Relaxed surfaces of LaAs2Cu3 (P-3m1)

Miller indices refer to the conventional cell with roughly a = 4.2 Å, c = 6.9 Å. A slab's termination, or an adsorbate's site, needn't be the most stable one. Unless it was free, the lattice is the bulk crystal's, which may come from another functional.

A (01-12) slab (10 As, 15 Cu and 5 La atoms), relaxed in r2SCAN with the first 8 atoms held:
30
Lattice="4.1561 0 0 0 10.0236 0 0 0 26.665" pbc="T T F"
As 0 0.427 11.331
As 2.078 7.328 12.829
Cu 0 8.647 13.192
Cu 2.078 0.158 13.333
La 0 5.17 13.333
Cu 0 1.693 13.473
As 2.078 3.012 13.836
As 0 9.913 15.334
As 2.078 2.248 7.804
La 0 0.039 8.279
Cu 0 3.294 8.356
As 2.078 7.846 8.51
Cu 2.078 4.771 8.662
Cu 0 6.682 8.764
As 0 4.803 10.293
Cu 2.078 6.299 10.629
Cu 2.078 9.136 10.775
La 2.078 2.573 10.858
Cu 0 7.743 10.96
Cu 0 2.597 15.705
La 2.078 7.767 15.807
Cu 2.078 1.204 15.89
Cu 2.078 4.041 16.036
As 0 5.537 16.372
Cu 0 3.658 17.901
Cu 2.078 5.569 18.003
As 2.078 2.494 18.155
Cu 0 7.046 18.309
La 0 0.277 18.386
As 2.078 8.092 18.861

A (0001) slab (8 As, 12 Cu and 4 La atoms), relaxed in r2SCAN:
24
Lattice="4.1561 0 0 0 7.1987 0 0 0 29.5901" pbc="T T F"
Cu 0 0.022 8.451
Cu 0 2.464 8.984
Cu 2.078 5.965 9.083
As 2.078 1.196 9.205
As 0 4.819 9.348
La 2.078 3.58 11.23
La 0 7.193 11.39
As 0 2.409 13.174
As 2.078 5.964 13.164
Cu 2.078 1.157 13.822
Cu 0 4.82 13.832
Cu 2.078 3.571 14.678
Cu 0 0.029 14.912
Cu 0 2.443 15.768
Cu 2.078 5.978 15.758
As 2.078 1.19 16.416
As 0 4.834 16.426
La 2.078 3.605 18.2
La 0 0.02 18.36
As 2.078 5.979 20.242
As 0 2.404 20.385
Cu 0 4.833 20.507
Cu 2.078 1.135 20.606
Cu 2.078 3.577 21.139

A (01-13) slab (24 As, 36 Cu and 12 La atoms), relaxed in r2SCAN with the first 30 atoms held:
72
Lattice="8.3123 0 0 -2.0781 12.8549 0 0 0 27.358" pbc="T T F"
Cu 0 7.939 11.726
Cu 4.156 7.939 11.726
As 0 10.836 11.664
As 4.156 10.836 11.664
As 0 5.042 11.788
As 4.156 5.042 11.788
Cu 2.078 6.407 11.887
Cu 6.234 6.407 11.887
La 2.078 3.023 12.702
La 6.234 3.023 12.702
Cu 0 12.495 13.518
Cu 4.156 12.495 13.518
As 0 1.005 13.617
As 4.156 1.005 13.617
As 2.078 8.066 13.741
As 6.234 8.066 13.741
Cu 2.078 10.963 13.679
Cu 6.234 10.963 13.679
Cu 0 9.43 13.84
Cu 4.156 9.43 13.84
La 0 6.047 14.655
La 4.156 6.047 14.655
Cu 0 2.664 15.471
Cu 4.156 2.664 15.471
Cu 2.078 1.131 15.632
Cu 6.234 1.131 15.632
As 2.078 4.028 15.57
As 6.234 4.028 15.57
As 0 11.089 15.694
As 4.156 11.089 15.694
As 6.235 11.817 7.895
As 2.078 11.735 7.982
Cu 2.115 0.098 8.28
Cu 6.197 0.098 8.279
Cu -0.001 1.448 8.343
La 0.005 9.77 8.8
La 4.152 9.77 8.8
As 2.08 7.584 9.445
As 6.233 7.582 9.439
As 2.076 2.21 9.633
As 6.236 2.213 9.63
Cu 4.157 6.446 9.788
Cu 0 6.457 9.791
Cu 2.069 4.875 9.921
Cu 6.244 4.873 9.918
Cu 0.001 3.367 10.028
Cu 4.155 3.407 9.977
La 4.156 0.067 10.7
La 6.235 12.826 10.811
Cu 2.078 9.388 11.516
Cu 6.234 9.376 11.509
Cu 2.078 12.549 15.849
Cu 6.234 12.537 15.842
La 2.078 9.099 16.547
La 6.234 9.003 16.658
Cu 2.077 5.703 17.33
Cu 0.009 4.195 17.437
Cu 4.147 4.197 17.44
Cu 6.235 5.663 17.381
Cu 2.078 2.613 17.567
Cu 6.233 2.624 17.57
As 0.002 6.86 17.725
As 4.155 6.858 17.728
As -0.002 1.486 17.913
As 4.157 1.489 17.919
La -0.005 12.155 18.558
La 4.16 12.155 18.558
Cu 2.079 7.623 19.015
Cu -0.037 8.972 19.078
Cu 4.193 8.972 19.079
As 6.234 10.19 19.376
As 2.078 10.108 19.462

A (01-11) slab (20 As, 30 Cu and 10 La atoms), relaxed in r2SCAN with the first 30 atoms held:
60
Lattice="8.1194 0 0 2.1274 8.0354 0 0 0 31.6328" pbc="T T F"
As 7.583 0.142 12.406
As 8.646 4.16 12.406
La 2.127 1.586 12.618
La 3.191 5.604 12.618
As 4.792 3.031 12.83
As 5.855 7.048 12.83
Cu 5.356 0.732 13.594
Cu 6.42 4.749 13.594
Cu 7.251 2.38 14.217
Cu 8.315 6.397 14.217
Cu 8.082 0.01 14.84
Cu 9.145 4.028 14.84
As 1.591 1.729 15.605
As 2.654 5.746 15.605
La 4.255 3.173 15.816
La 5.319 7.191 15.816
As 5.855 0.599 16.028
As 6.919 4.617 16.028
Cu 7.484 2.318 16.793
Cu 8.548 6.336 16.793
Cu 1.259 3.966 17.416
Cu 2.323 7.984 17.416
Cu 2.09 1.596 18.038
Cu 3.153 5.614 18.038
As 3.718 3.315 18.803
As 4.782 7.333 18.803
La 5.319 0.742 19.015
La 6.382 4.759 19.015
As 7.983 2.186 19.227
As 9.047 6.204 19.227
As 7.424 6.621 8.49
Cu 4.846 7.302 8.595
Cu 4.653 0.862 8.812
Cu 5.766 4.945 8.782
As 6.353 2.605 9.182
La 7.807 0.04 9.401
As 2.338 1.491 9.35
La 8.911 4.108 9.375
As 3.491 5.546 9.466
Cu 3.979 3.207 9.604
Cu 6.164 6.938 10.533
Cu 5.757 4.416 11.119
Cu 5.014 1.28 11.151
Cu 7.194 2.409 11.609
Cu 8.15 6.441 11.773
Cu 1.424 3.923 19.86
Cu 2.38 7.955 20.024
Cu 2.432 1.048 20.482
Cu 3.816 5.947 20.514
Cu 3.41 3.425 21.1
Cu 5.594 7.156 22.029
La 7.759 2.288 22.231
As 6.083 4.818 22.167
As 5.108 0.837 22.283
La 8.782 6.256 22.257
As 3.221 7.759 22.45
Cu 2.793 1.466 22.821
Cu 3.808 5.418 22.851
Cu 4.727 3.062 23.038
As 2.15 3.742 23.143
